Relaxed structures: amorphous SiO2/HfO2 with an oxide layer of 50% Li and 50% Tm

Each slab has the added oxide between SiO2 below and HfO2 above. Learned potentials melted, quenched and relaxed it. DFT then relaxed only its middle, for up to 12 steps.

A slab (Hf24Li4O104Si24Tm4), relaxed in r2SCAN:
160
Lattice="10.5 0 0 0 10.5 0 0 0 28" pbc="T T F"
O 6.418 1.572 5.187
O 6.151 4.342 5.213
O 4.098 6.416 5.188
O 1.29 6.825 5.232
O 9.166 7.465 5.332
O 8.534 3.008 5.36
O 7.341 9.453 5.494
O 0.769 2.7 5.759
Si 6.956 3.012 5.756
O 10.021 4.987 5.822
Si 5.498 5.743 5.82
O 6.619 6.899 5.764
O 4.811 10.078 5.752
Si 6.309 0.128 5.946
Si 2.75 7.057 5.927
Si 10.364 6.546 5.962
Si 7.791 7.989 6.047
O 2.642 0.963 6.217
Si 9.867 3.431 6.167
O 2.774 8.665 6.158
Si 3.431 10.082 6.581
Si 2.055 2.389 6.715
O 3.116 3.634 6.736
O 5.06 5.32 7.327
O 2.64 6.227 7.321
O 6.863 2.955 7.389
O 6.517 0.387 7.531
O 10.346 6.828 7.573
O 9.66 3.035 7.742
Si 3.524 4.917 7.68
O 8.091 8.083 7.654
O 3.594 10.123 8.187
O 1.585 2.335 8.273
Si 6.589 1.735 8.417
Li 8.256 3.999 8.495
Si 9.029 7.041 8.494
O 8.13 5.674 8.668
Si 0.385 3.082 9.2
O 3.462 4.551 9.237
O 7.808 1.392 9.405
O 5.324 2.069 9.354
O 10.31 4.599 9.547
Si 3.002 9.761 9.616
O 1.809 8.616 9.72
O 9.914 10.11 9.93
O 9.674 7.246 10.013
O 10.016 2.155 10.309
O 2.001 0.346 10.402
Si 8.994 0.904 10.374
O 4.343 9.523 10.48
O 1.573 3.282 10.588
Si 9.655 5.69 10.583
Si 0.821 9.641 10.564
Si 2.939 4.135 10.705
Si 5.392 2.4 10.94
O 8.165 5.469 11.223
O 6.595 3.392 11.265
O 3.949 2.96 11.37
O 2.939 5.363 11.714
O 8.421 0.599 11.836
O 5.696 1.011 11.769
Li 0.076 3.317 11.885
O 0.061 5.487 11.926
Si 4.761 10.156 11.893
Li 2.378 1.506 11.983
Si 7.314 4.531 12.169
O 0.685 9.33 12.153
O 5.697 9.138 12.74
O 3.513 0.024 12.824
O 6.213 5.43 12.938
Li 6.702 7.423 13.03
O 8.335 3.758 13.202
Tm 1.591 5.877 13.197
Hf 7.435 0.023 13.473
O 2.547 7.849 13.51
O 1.222 2.131 13.564
Si 1.223 8.799 13.591
O 8.126 8.681 13.733
O 0.104 7.684 14.078
O 3.024 4.229 14.214
Tm 4.108 9.179 14.415
Si 1.768 3.285 14.547
Tm 4.952 5.293 14.571
O 8.734 0.77 14.664
O 0.468 4.343 14.69
O 8.444 6.353 14.651
Si 9.093 7.832 14.721
O 1.463 9.894 14.733
O 5.821 0.172 14.929
Hf 8.682 4.429 15.019
O 5.275 7.381 15.012
Tm 0.183 1.011 15.244
O 6.688 4.216 15.527
O 1.738 2.588 16.06
O 9.239 8.605 16.162
O 9.547 2.757 16.448
O 2.046 5.567 16.626
O 9.611 5.405 16.689
O 4.173 9.252 16.674
O 4.429 2.213 16.784
Hf 5.58 0.442 16.871
O 4.832 5.567 16.894
Hf 0.712 4.187 17.012
Hf 5.628 7.605 17.008
Hf 5.832 3.68 17.309
O 6.936 1.819 17.412
O 6.741 9.401 17.515
O 7.381 7.007 17.684
Hf 8.662 8.974 18.029
O 1.967 0.449 18.094
Hf 8.684 2.294 18.235
Hf 3.157 5.755 18.245
Hf 3.082 2.1 18.326
O 7.431 4.073 18.405
Hf 8.679 5.718 18.377
O 2.11 7.516 18.398
Hf 2.99 9.231 18.392
O 9.361 0.368 18.476
O 2.058 3.854 18.513
O 4.603 7.473 18.735
O 4.511 0.44 18.772
O 4.553 3.883 18.845
O 9.949 3.917 18.797
O 9.712 7.443 18.836
O 3.372 2.176 20.432
O 8.621 2.176 20.435
O 3.372 5.678 20.432
O 8.621 5.677 20.434
O 3.372 9.176 20.432
O 8.622 9.174 20.434
O 0.649 2.173 20.634
O 5.901 2.175 20.63
O 0.649 5.673 20.633
O 5.901 5.674 20.629
O 0.65 9.174 20.631
O 5.9 9.176 20.628
Hf 4.789 0.426 20.916
Hf 10.039 0.421 20.919
Hf 4.788 3.926 20.915
Hf 10.037 3.922 20.92
Hf 4.787 7.425 20.914
Hf 10.037 7.423 20.919
Hf 2.125 2.173 22.019
Hf 7.374 2.174 22.02
Hf 2.125 5.672 22.019
Hf 7.374 5.674 22.02
Hf 2.126 9.172 22.018
Hf 7.373 9.174 22.018
O 0.98 0.422 22.444
O 3.422 0.425 22.389
O 6.229 0.426 22.441
O 8.671 0.423 22.392
O 0.979 3.923 22.447
O 3.42 3.925 22.387
O 6.229 3.926 22.443
O 8.67 3.926 22.393
O 0.981 7.423 22.444
O 3.421 7.425 22.39
O 6.229 7.425 22.441
O 8.671 7.425 22.394

A slab (Hf24Li4O104Si24Tm4), relaxed in r2SCAN:
160
Lattice="10.5 0 0 0 10.5 0 0 0 28" pbc="T T F"
O 2.559 4.74 5.232
O 4.433 6.752 5.245
O 5.259 4.156 5.301
O 10.474 4.151 5.569
Si 4.066 5.213 5.679
O 2.59 8.597 5.678
O 5.133 9.379 5.741
O 5.955 1.586 5.786
O 7.864 3.404 5.979
O 10.284 9.016 5.956
Si 4.122 8.143 6.085
Si 6.244 3.152 6.166
Si 1.242 4.993 6.183
O 0.971 6.608 6.215
O 7.634 10.082 6.243
Si 6.064 0.06 6.4
Si 1.165 8.214 6.386
Si 9.262 3.897 6.644
Si 8.955 9.348 6.882
O 3.843 5.244 7.279
O 9.126 5.378 7.285
O 8.441 7.936 7.456
O 5.896 3.523 7.712
O 1.379 4.453 7.735
O 4.256 7.725 7.683
O 5.434 0.229 7.9
O 9.848 2.943 7.858
O 1.408 8.662 7.919
O 6.817 6.023 8.059
Si 8.358 6.497 8.136
O 9.446 10.3 8.096
Si 3.867 6.323 8.472
Si 0.545 3.571 8.832
Si 6.134 4.733 8.773
O 2.598 6.72 9.337
Si 1.66 8.045 9.383
Si 5.873 10.484 9.431
Si 8.773 0.125 9.533
O 4.861 5.498 9.474
O 7.351 9.856 9.458
O 1.366 2.501 9.708
O 8.713 6.471 9.709
O 8.361 1.704 9.786
O 6.927 3.951 9.968
O 0.032 4.661 9.957
O 5.788 1.461 10.117
O 0.452 7.437 10.239
O 2.272 9.268 10.216
O 5.068 9.384 10.313
Si 7.064 2.406 10.467
Si 10.051 6.117 10.565
O 9.641 10.094 10.739
Si 1.307 2.356 11.339
O 2.112 0.982 11.674
Si 2.311 9.886 11.686
O 10.312 2.251 11.924
Si 5.221 9.212 11.924
O 7.198 2.431 12.081
O 2.011 3.506 12.194
O 10.033 6.038 12.167
O 3.678 9.441 12.415
Li 9.7 4.002 12.511
O 5.797 7.787 12.491
Tm 9.934 0.325 12.616
O 6.195 10.294 12.599
O 1.112 9.381 12.666
Li 4.295 5.342 13.34
O 2.45 5.709 13.255
Tm 1.166 7.298 13.348
Si 6.883 3.253 13.457
O 5.344 3.743 13.621
O 8.138 4.226 13.585
Si 1.826 4.281 13.632
Si 6.094 7.382 14.066
O 0.309 4.3 14.247
O 8.501 0 14.28
O 7.458 6.601 14.369
Hf 6.359 0.139 14.54
O 4.384 0.739 14.481
O 4.759 6.663 14.573
O 6.893 2.172 14.722
O 2.801 3.601 14.724
O 2.713 8.241 14.685
O 0.44 0.609 14.758
Hf 9.053 5.51 14.911
O 0.001 6.994 15.032
O 6.291 8.688 15.085
Hf 4.403 2.615 15.211
Tm 2.442 10.29 15.173
Si 9.569 0.177 15.498
Li 0.147 3.213 15.999
Hf 3.72 7.444 16.24
O 8.785 3.993 16.329
O 2.827 1.566 16.408
O 9.734 9.354 16.392
O 6.098 0.736 16.584
O 9.046 1.208 16.648
O 5.49 3.387 16.707
O 2.138 6.303 16.717
O 8.791 6.641 16.797
O 5.471 6.154 16.896
Hf 7.331 2.454 17.008
Hf 0.442 7.689 17.024
O 2.108 8.952 16.992
Hf 6.954 7.496 17.207
O 4.966 8.688 17.405
O 0.998 3.592 17.738
Hf 2.261 2.023 18.201
O 7.462 9.149 18.196
Tm 8.959 5.049 18.294
Hf 5.652 10.335 18.328
Hf 5.381 4.771 18.353
Hf 2.12 5.158 18.381
Hf 9.267 10.279 18.384
O 3.549 3.657 18.46
O 7.214 3.763 18.5
O 0.364 6.211 18.697
O 10.477 8.762 18.672
O 0.466 1.023 18.793
O 7.387 1.121 18.782
O 7.193 6.339 18.835
O 3.928 0.909 18.852
O 3.842 6.207 18.881
Li 1.772 9.393 18.892
O 2.094 5.055 20.49
O 5.595 5.056 20.491
O 9.096 5.055 20.489
O 2.095 10.304 20.492
O 5.594 10.305 20.492
O 9.097 10.304 20.492
O 2.095 2.33 20.684
O 5.595 2.33 20.686
O 9.093 2.33 20.684
O 2.094 7.582 20.682
O 5.595 7.582 20.685
O 9.095 7.581 20.684
Hf 0.343 1.215 20.974
Hf 3.844 1.215 20.975
Hf 7.344 1.216 20.975
Hf 0.344 6.465 20.972
Hf 3.844 6.466 20.972
Hf 7.344 6.466 20.973
Hf 2.095 3.801 22.073
Hf 5.595 3.802 22.073
Hf 9.095 3.802 22.073
Hf 2.095 9.051 22.074
Hf 5.596 9.052 22.075
Hf 9.096 9.051 22.075
O 0.344 5.096 22.447
O 3.844 5.096 22.447
O 7.346 5.095 22.446
O 0.345 10.346 22.449
O 3.845 10.345 22.45
O 7.345 10.344 22.449
O 0.344 2.654 22.496
O 3.845 2.654 22.499
O 7.344 2.654 22.502
O 0.345 7.903 22.498
O 3.844 7.904 22.499
O 7.345 7.903 22.5

A slab (Hf24Li4O104Si24Tm4), relaxed in r2SCAN:
160
Lattice="10.5 0 0 0 10.5 0 0 0 28" pbc="T T F"
O 8.712 0.802 5.255
O 3.571 0.845 5.422
O 0.924 1.578 5.369
O 3.072 6.178 5.41
O 9.361 3.34 5.497
O 2.744 3.464 5.51
O 8.337 8.736 5.696
O 6.132 10.405 5.653
Si 9.87 1.815 5.834
O 0.664 5.128 5.818
Si 2.43 1.911 5.939
O 8.807 6.131 5.906
O 4.128 8.732 5.88
Si 7.721 10.218 5.998
Si 2.249 4.91 6.059
Si 9.651 4.77 6.24
Si 4.583 10.281 6.18
Si 3.612 7.319 6.467
Si 8.448 7.494 6.736
O 4.711 6.505 7.345
O 9.931 1.533 7.438
O 7.008 7.413 7.43
O 2.352 7.602 7.476
O 2.51 1.845 7.566
O 7.852 10.403 7.611
O 2.392 4.998 7.684
O 4.439 0.126 7.782
O 9.295 4.494 7.813
O 9.434 7.773 8.014
O 7.606 2.42 8.107
O 6.715 4.896 8.195
Si 6.062 6.389 8.205
Si 8.604 1.15 8.292
Si 2.115 6.365 8.515
Si 3.667 1.329 8.584
Si 7.96 3.932 8.565
O 4.771 2.489 8.96
O 0.771 6.654 9.309
Si 9.933 7.517 9.514
O 3.189 6.519 9.727
O 8.866 0.712 9.809
O 6.027 6.769 9.792
O 3.042 0.704 9.94
O 8.27 4.007 10.157
O 2.909 3.651 10.331
O 10.042 8.901 10.332
Si 4.462 3.158 10.436
O 0.35 4.178 10.446
O 9.111 6.436 10.446
O 5.415 4.414 10.772
Si 9.438 4.858 10.875
Si 9.047 10.072 10.971
Si 5.748 5.949 11.153
Si 1.7 4.017 11.329
Si 2.905 6.755 11.286
Si 3.778 0.544 11.408
O 4.821 9.868 11.531
O 4.557 2.012 11.575
O 7.789 9.291 11.581
O 2.065 5.51 11.929
O 4.429 6.673 11.886
O 2.144 7.991 11.948
Li 8.424 7.524 12.101
O 9.766 0.456 12.17
O 2.587 0.439 12.542
O 9.446 4.866 12.473
O 6.692 6.14 12.46
O 1.63 3.143 12.654
Li 0.931 1.417 12.884
O 7.968 2.413 12.924
Tm 6.167 9.734 13.159
Si 8.865 1.178 13.393
O 9.97 7.228 13.459
O 4.741 4.318 13.75
Hf 1.528 7.524 13.769
Si 9.764 5.644 13.872
Hf 5.091 6.316 14.008
O 7.909 0.059 14.061
Si 2.936 0.144 14.155
Tm 6.994 3.749 14.241
O 4.53 0.129 14.266
Tm 2.678 4.045 14.316
O 3.112 6.405 14.328
O 10.044 1.63 14.445
O 0.785 5.466 14.541
O 2.105 9.247 14.543
O 5.727 8.2 14.749
O 2.204 1.374 14.948
O 8.751 5.026 14.92
O 6.16 5.509 15.462
Li 8.019 0.656 15.737
O 6.766 2.303 15.742
Hf 0.559 1.751 16.221
O 1.868 3.592 16.326
Tm 0.242 5.127 16.734
Hf 5.473 8.747 16.706
O 9.806 0.237 16.882
O 9.767 3.218 16.885
O 4.202 7.064 16.885
O 9.823 7.055 16.937
O 4.309 10.476 16.932
O 4.606 3.555 17.024
O 6.904 10.225 17.128
Hf 5.643 1.622 17.183
Hf 5.599 5.5 17.335
Li 0.074 8.806 17.347
O 6.7 7.41 17.613
O 1.879 1.575 17.93
O 7.302 4.976 18.145
O 1.919 5.404 18.134
O 1.867 8.785 18.113
Hf 2.968 3.494 18.181
Hf 8.512 0.141 18.418
Hf 8.52 6.891 18.359
O 7.154 1.897 18.46
Hf 8.549 3.405 18.48
Hf 2.956 7.11 18.484
Hf 3.01 10.453 18.471
O 4.278 1.756 18.893
O 9.674 5.184 18.889
O 4.315 5.305 18.939
O 4.364 8.761 18.92
O 9.257 8.787 18.895
O 9.635 1.726 19.038
O 3.136 0.008 20.568
O 8.388 0.002 20.566
O 3.137 3.495 20.559
O 8.391 3.514 20.558
O 3.142 6.985 20.565
O 8.394 7.013 20.557
O 5.665 3.505 20.746
O 5.667 7.001 20.748
O 0.415 0.004 20.773
O 5.66 0.006 20.762
O 0.413 3.507 20.76
O 0.421 7.008 20.757
Hf 4.545 1.756 21.049
Hf 4.546 5.251 21.043
Hf 9.801 5.259 21.044
Hf 4.553 8.75 21.046
Hf 9.802 1.757 21.051
Hf 9.801 8.754 21.056
Hf 7.133 0.006 22.147
Hf 1.885 3.503 22.147
Hf 7.13 3.509 22.139
Hf 1.885 6.999 22.149
Hf 7.135 7.004 22.139
Hf 1.886 0.002 22.156
O 3.175 1.756 22.525
O 8.421 1.763 22.513
O 3.175 5.242 22.519
O 8.422 5.263 22.509
O 3.177 8.746 22.513
O 8.425 8.755 22.522
O 0.734 1.757 22.581
O 5.983 1.762 22.572
O 0.732 5.257 22.577
O 5.98 5.255 22.568
O 0.737 8.749 22.586
O 5.986 8.752 22.57

A slab (Hf24Li4O104Si24Tm4), relaxed in r2SCAN:
160
Lattice="10.5 0 0 0 10.5 0 0 0 28" pbc="T T F"
O 4.519 5.859 5.123
O 4.384 8.617 5.224
O 6.736 7.377 5.262
O 4.951 3.143 5.457
O 8.844 5.83 5.6
Si 5.155 7.275 5.646
O 5.227 0.574 5.659
O 8.979 3.137 5.799
O 2.621 10.382 5.912
O 0.638 4.596 6.056
Si 4.517 4.554 6.114
Si 4.161 9.939 6.131
Si 8.043 7.101 6.197
O 8.569 0.456 6.305
Si 9.541 4.578 6.316
O 9.036 8.365 6.259
O 1.422 2.11 6.367
Si 5.426 1.963 6.474
Si 8.461 1.982 6.821
O 3.075 4.313 6.807
Si 1.598 0.597 6.947
Si 1.624 3.633 6.921
O 6.899 2.22 7.04
Si 9.264 9.726 7.095
O 0.322 10.137 7.14
O 5.689 4.797 7.221
O 5.017 7.252 7.272
O 7.51 6.721 7.694
O 4.508 1.939 7.828
O 4.37 9.854 7.771
O 9.303 4.631 7.949
Si 6.006 6.187 7.993
O 9.339 2.092 8.202
O 2.257 0.732 8.426
O 1.1 3.578 8.474
Si 3.866 0.668 8.612
O 8.564 9.489 8.562
Si 10.008 3.449 8.834
O 5.907 5.988 9.607
O 4.331 0.568 10.138
Si 8.667 8.953 10.061
O 7.87 7.578 10.292
O 10.267 8.93 10.307
O 9.781 3.744 10.375
Si 6.462 6.966 10.821
O 5.317 7.975 11.227
O 7.98 9.953 11.157
Li 4.28 3.617 11.4
Si 4.454 1.139 11.659
O 8.567 1.909 11.718
Si 0.498 9.099 11.743
O 3.078 2.062 11.832
O 5.635 2.228 11.772
O 2.065 9.248 11.76
Si 9.625 3.143 11.863
O 6.899 6.085 12.18
Si 8.662 0.392 12.278
O 0.506 2.486 12.325
O 0.016 7.789 12.545
O 10.207 10.373 12.51
Tm 3.791 8.402 12.6
O 4.524 0.003 12.802
O 8.911 4.118 12.898
Si 1.967 2.404 12.986
O 4.771 4.426 12.996
Tm 6.746 3.592 13.054
O 2.25 3.936 13.41
O 3.121 6.477 13.43
Li 6.256 9.921 13.381
O 7.856 0.36 13.658
Si 7.08 6.661 13.724
Si 3.486 4.932 13.785
O 6.003 7.853 13.998
O 8.521 7.304 14.052
Si 10.133 7.511 14.078
O 2.001 1.337 14.191
Li 0.269 0.166 14.434
Li 9.659 4.89 14.395
O 0.408 6.186 14.521
O 6.842 5.363 14.667
O 3.529 8.743 14.896
O 6.893 2.746 15.034
O 0.287 8.673 15.035
O 5.843 10.395 15.261
Tm 3.539 0.519 15.426
O 3.483 4.94 15.421
Tm 2.161 6.864 15.429
Hf 7.534 0.94 15.669
Hf 5.273 8.527 15.801
O 9.388 0.281 15.966
O 9.104 4.946 16.172
Hf 7.194 4.301 16.439
O 4.206 2.016 16.824
O 5.035 7.038 16.996
O 8.719 8.158 17.039
O 8.497 2.747 17.133
O 1.518 5.394 17.054
Hf 10.299 9.325 17.055
O 1.852 10.497 17.096
O 1.462 2.845 17.189
O 1.819 8.139 17.233
O 4.318 9.721 17.238
Hf 3.305 4.02 17.319
O 5.322 4.387 17.424
Hf 10.331 4.128 17.487
O 6.924 0.566 17.659
Si 2.903 9.401 18.036
O 7.36 5.453 18.192
O 10.147 0.314 18.535
Hf 4.943 1.349 18.591
Hf 8.572 7.004 18.643
Hf 1.445 1.439 18.65
Hf 8.415 1.525 18.71
Hf 5.404 6.147 18.678
Hf 1.571 6.665 18.71
O 3.371 5.524 18.757
O 10.207 5.593 18.809
O 3.134 0.209 19.112
O 3.334 2.75 19.105
O 10.226 2.789 19.147
O 10.399 8.109 19.067
O 6.63 2.501 19.225
O 6.739 7.763 19.174
O 3.121 8.177 19.16
O 1.512 1.563 20.803
O 5.004 1.561 20.804
O 8.499 1.561 20.805
O 1.508 6.819 20.778
O 5.001 6.815 20.782
O 8.5 6.816 20.779
O 1.508 4.09 20.988
O 5.004 4.088 20.999
O 8.504 4.087 20.994
O 1.51 9.346 20.976
O 5.013 9.344 20.979
O 8.508 9.345 20.977
Hf 3.255 2.972 21.29
Hf 6.753 2.973 21.292
Hf 10.257 2.975 21.286
Hf 3.26 8.227 21.258
Hf 6.759 8.226 21.261
Hf 10.259 8.23 21.257
Hf 1.511 0.305 22.381
Hf 5.011 0.305 22.383
Hf 8.509 0.305 22.382
Hf 1.507 5.568 22.367
Hf 5.004 5.568 22.374
Hf 8.505 5.567 22.369
O 3.253 6.859 22.736
O 6.753 6.86 22.737
O 10.255 6.859 22.728
O 3.257 1.599 22.765
O 6.753 1.602 22.766
O 10.258 1.601 22.756
O 3.252 4.417 22.811
O 6.756 4.42 22.809
O 10.258 4.42 22.803
O 3.262 9.656 22.795
O 6.762 9.656 22.8
O 10.26 9.657 22.795

A slab (Hf24Li4O104Si24Tm4), relaxed in r2SCAN:
160
Lattice="10.5 0 0 0 10.5 0 0 0 28" pbc="T T F"
O 7.79 6.24 5.215
O 10.41 6.859 5.205
O 4.939 6.402 5.267
O 6.233 4.165 5.44
O 9.533 4.225 5.545
O 2.525 7.428 5.59
O 0.733 9.463 5.576
O 2.498 0.951 5.755
O 7.831 2.153 5.837
Si 6.339 5.727 5.77
Si 9.263 5.832 5.798
O 10.414 1.648 5.862
Si 0.988 7.881 5.926
O 5.089 1.95 5.999
Si 1.001 0.464 6.203
Si 6.422 2.822 6.308
Si 9.294 2.764 6.271
Si 3.802 6.824 6.382
Si 3.625 1.691 6.667
O 2.949 3.075 7.153
O 4.55 7.909 7.347
O 3.467 5.588 7.415
O 6.349 5.993 7.377
O 9.305 6.053 7.422
O 0.857 7.606 7.528
O 0.977 0.293 7.809
O 1.061 4.887 7.765
O 3.947 0.714 7.9
O 9.174 3.035 7.895
O 6.599 3.22 7.895
O 7.126 8.416 7.852
Si 2.572 4.368 8.028
Si 5.906 7.375 8.082
Si 0.24 6.236 8.158
O 9.079 9.995 8.54
O 6.504 0.295 8.645
Si 7.905 3.385 8.872
Si 7.565 9.588 8.871
Si 4.927 0.333 9.116
Si 0.053 10.324 9.102
O 2.961 4.038 9.536
Li 4.684 3.344 9.599
O 5.571 7.12 9.622
O 0.293 6.579 9.711
O 2.846 7.377 9.67
O 0.964 9.195 9.806
O 4.466 9.45 9.776
O 8.177 4.708 9.891
O 7.608 2.264 10.017
O 4.695 1.471 10.246
Si 4.269 7.911 10.231
Si 1.345 7.689 10.255
O 10.015 0.592 10.453
O 7.726 9.359 10.488
Li 2.37 3.396 11.184
Si 8.86 10.24 11.395
Si 8.395 4.989 11.604
Si 7.469 2.279 11.65
O 1.459 7.569 11.811
O 4.457 7.655 11.768
Si 4.691 1.524 11.93
Li 6.474 7.56 11.899
O 5.937 2.579 12.114
O 9.887 5.376 12.102
O 8.017 0.875 12.181
O 8.324 3.486 12.244
O 7.371 5.958 12.344
O 9.644 9.223 12.312
O 3.25 2.068 12.354
O 5.248 0.117 12.528
O 1.821 4.485 12.692
Tm 1.103 9.551 12.849
Tm 3.096 6.445 12.882
Si 0.408 5.044 13.298
O 6.327 8.378 13.592
O 1.179 0.876 13.732
Si 5.65 9.799 13.926
O 2.477 8.187 13.969
Hf 1.789 2.559 14.181
O 0.711 6.329 14.275
O 0.07 3.89 14.374
O 3.978 5.608 14.488
Tm 7.234 6.836 14.725
O 4.236 9.907 14.711
Si 1.329 7.684 14.932
O 6.633 0.048 15.002
O 3.559 2.715 15.028
O 0.238 8.856 15.023
Li 4.978 1.459 15.298
Hf 4.061 4.439 15.988
O 6.051 5.538 15.985
O 8.788 5.441 16.091
O 1.108 2.323 16.155
O 8.295 7.969 16.26
O 1.984 7.718 16.422
O 5.572 8.128 16.389
O 5.704 2.988 16.46
Hf 0.048 4.159 16.544
O 2.043 4.742 16.481
Hf 3.751 9.183 16.523
O 9.01 0.009 16.646
O 8.849 2.899 16.569
Hf 7.116 9.647 16.77
Hf 7.316 4.224 16.897
Hf 0.251 9.586 16.965
O 2.171 10.415 17.014
O 4.938 0.132 17.198
O 4.138 5.476 17.85
O 0.039 5.678 17.938
Hf 8.889 6.884 17.913
Hf 1.792 1.755 17.95
Hf 5.556 6.883 18.022
Hf 8.964 1.554 18.057
Hf 5.504 1.807 18.101
Tm 2.128 6.312 18.076
O 7.178 0.565 18.222
O 7.258 5.688 18.315
O 0.201 0.541 18.422
O 3.624 2.627 18.393
O 0.223 3.072 18.449
O 3.787 8.12 18.384
O 10.446 8.279 18.387
O 7.174 8.302 18.509
O 7.208 3.023 18.568
O 1.932 1.829 20.149
O 5.43 1.828 20.149
O 8.931 1.828 20.15
O 1.929 7.078 20.15
O 5.431 7.078 20.152
O 8.931 7.079 20.152
O 1.935 4.354 20.342
O 5.431 4.353 20.345
O 8.932 4.352 20.348
O 1.932 9.604 20.345
O 5.434 9.603 20.344
O 8.931 9.602 20.349
Hf 0.183 3.24 20.633
Hf 3.682 3.239 20.634
Hf 7.18 3.24 20.634
Hf 0.182 8.489 20.636
Hf 3.682 8.49 20.634
Hf 7.181 8.489 20.638
Hf 1.933 0.576 21.732
Hf 5.433 0.574 21.732
Hf 8.932 0.575 21.734
Hf 1.933 5.824 21.732
Hf 5.431 5.824 21.734
Hf 8.933 5.824 21.734
O 0.182 1.866 22.103
O 3.682 1.867 22.105
O 7.178 1.866 22.104
O 0.182 7.114 22.107
O 3.678 7.117 22.104
O 7.181 7.117 22.11
O 0.185 4.674 22.158
O 3.683 4.676 22.161
O 7.18 4.678 22.158
O 0.182 9.927 22.159
O 3.683 9.927 22.158
O 7.181 9.927 22.163

A slab (Hf24Li4O104Si24Tm4), relaxed in r2SCAN:
160
Lattice="10.5 0 0 0 10.5 0 0 0 28" pbc="T T F"
O 8.519 3.264 5.322
O 7.074 5.351 5.251
O 4.987 6.878 5.411
O 9.658 9.838 5.442
O 0.181 1.954 5.59
O 0.359 4.674 5.602
O 10.15 7.222 5.614
O 5.812 2.971 5.689
O 3.707 4.437 5.726
O 2.232 6.563 5.681
O 7.643 7.976 5.691
Si 7.146 3.866 5.919
Si 6.57 6.749 5.901
Si 9.993 3.36 6.013
Si 3.713 6.039 6.074
Si 9.18 8.419 6.118
Si 0.029 0.477 6.242
Si 0.732 6.16 6.182
O 3.584 1.677 6.334
Si 4.358 3.107 6.423
O 1.559 10.446 6.45
Si 2.772 0.63 7.292
O 7.267 3.893 7.544
O 6.54 6.491 7.49
O 9.819 3.483 7.625
O 9.779 0.637 7.686
O 3.912 6.239 7.678
O 9.44 8.628 7.737
O 0.684 6.24 7.812
O 3.672 9.899 7.894
O 4.418 3.445 7.993
O 2.139 1.494 8.52
Si 8.556 4.02 8.499
Si 5.299 6.483 8.501
O 8.817 5.601 8.822
Si 9.726 9.904 8.763
Si 3.227 2.74 9.004
O 5.134 8.023 9.04
Si 10.256 6.247 9.183
Si 4.321 9.374 9.263
O 2.244 3.909 9.414
O 0.627 9.837 9.573
O 8.451 10.083 9.753
O 8.517 3.248 9.902
O 5.426 5.613 9.862
O 5.35 10.416 9.946
O 9.862 7.56 10.07
O 3.985 2.182 10.287
O 0.516 5.412 10.348
O 3.136 9.286 10.344
O 6.489 1.961 10.841
Si 1.875 4.681 10.784
Si 1.646 9.621 10.865
Si 5.072 1.192 10.95
O 3.083 5.697 11.134
Si 7.879 2.598 11.22
Si 4.697 5.87 11.319
Si 8.548 10.236 11.346
O 8.96 1.338 11.589
Si 10.263 7.815 11.648
O 1.334 8.214 11.648
O 1.54 0.417 11.801
O 5.048 7.277 12.019
Li 5.237 9.227 11.95
O 9.665 9.321 12.009
O 1.625 3.713 12.058
O 7.246 9.802 12.2
O 4.69 0.72 12.391
O 5.101 4.692 12.382
Tm 0.456 1.996 12.496
O 7.821 3.482 12.53
O 9.748 6.762 12.696
Li 3.203 4.484 13.254
Hf 6.338 4.044 13.831
Si 7.123 9.698 13.853
Li 4.384 0.154 14.026
O 5.604 9.232 13.989
O 3.196 6.125 14.164
Tm 5.073 7.117 14.159
O 9.946 1.89 14.322
O 7.494 0.682 14.398
O 6.936 5.793 14.377
Tm 9.224 6.854 14.699
O 7.972 8.695 14.82
O 4.72 3.662 15.03
Si 8.592 1.673 15.128
O 0.446 8.367 15.135
O 7.598 3.004 15.3
O 0.445 5.613 15.394
Hf 2.023 6.99 15.46
O 3.738 8.288 15.521
O 9 0.795 16.517
O 2.227 0.317 16.726
O 8.733 5.903 16.681
O 2.097 3.135 16.779
Hf 3.918 4.191 16.834
O 5.737 5.295 16.828
Hf 0.54 9.56 16.779
O 2.508 5.671 16.914
O 5.55 10.407 16.912
Hf 7.555 4.285 17.004
Tm 7.562 9.503 16.993
O 9.404 3.375 17.064
Hf 0.614 4.491 17.105
Hf 3.723 9.364 17.207
O 1.845 8.276 17.386
O 9.497 8.574 17.577
O 4.211 2.559 17.998
O 7.127 7.795 18.107
O 7.211 2.643 18.162
Hf 2.191 1.666 18.298
Hf 5.707 1.27 18.434
Hf 9.309 1.783 18.425
Hf 8.978 6.84 18.431
O 4.268 7.923 18.379
Hf 5.583 6.503 18.477
O 0.36 0.289 18.615
Li 2.525 6.786 18.61
O 0.213 5.658 18.692
O 7.524 0.196 18.839
O 0.558 2.804 18.754
O 3.836 0.21 18.891
O 4.082 5.171 18.87
O 7.484 5.329 18.876
O 2.181 1.333 20.507
O 5.686 1.33 20.506
O 9.183 1.333 20.51
O 2.18 6.584 20.509
O 5.685 6.58 20.504
O 9.186 6.581 20.504
O 2.184 4.054 20.703
O 5.684 4.053 20.697
O 9.185 4.053 20.706
O 2.183 9.306 20.706
O 5.685 9.302 20.7
O 9.183 9.304 20.7
Hf 0.434 5.169 20.992
Hf 3.934 5.168 20.988
Hf 7.435 5.167 20.986
Hf 0.432 10.42 20.992
Hf 3.934 10.418 20.989
Hf 7.434 10.419 20.991
Hf 2.184 2.581 22.092
Hf 5.684 2.582 22.09
Hf 9.183 2.582 22.096
Hf 2.183 7.832 22.094
Hf 5.684 7.83 22.09
Hf 9.183 7.831 22.09
O 0.433 1.287 22.467
O 3.933 1.285 22.461
O 7.434 1.287 22.466
O 0.434 3.73 22.52
O 3.935 3.727 22.515
O 7.43 3.73 22.517
O 0.431 6.537 22.467
O 3.936 6.534 22.462
O 7.435 6.536 22.46
O 0.431 8.979 22.518
O 3.935 8.976 22.516
O 7.433 8.978 22.517
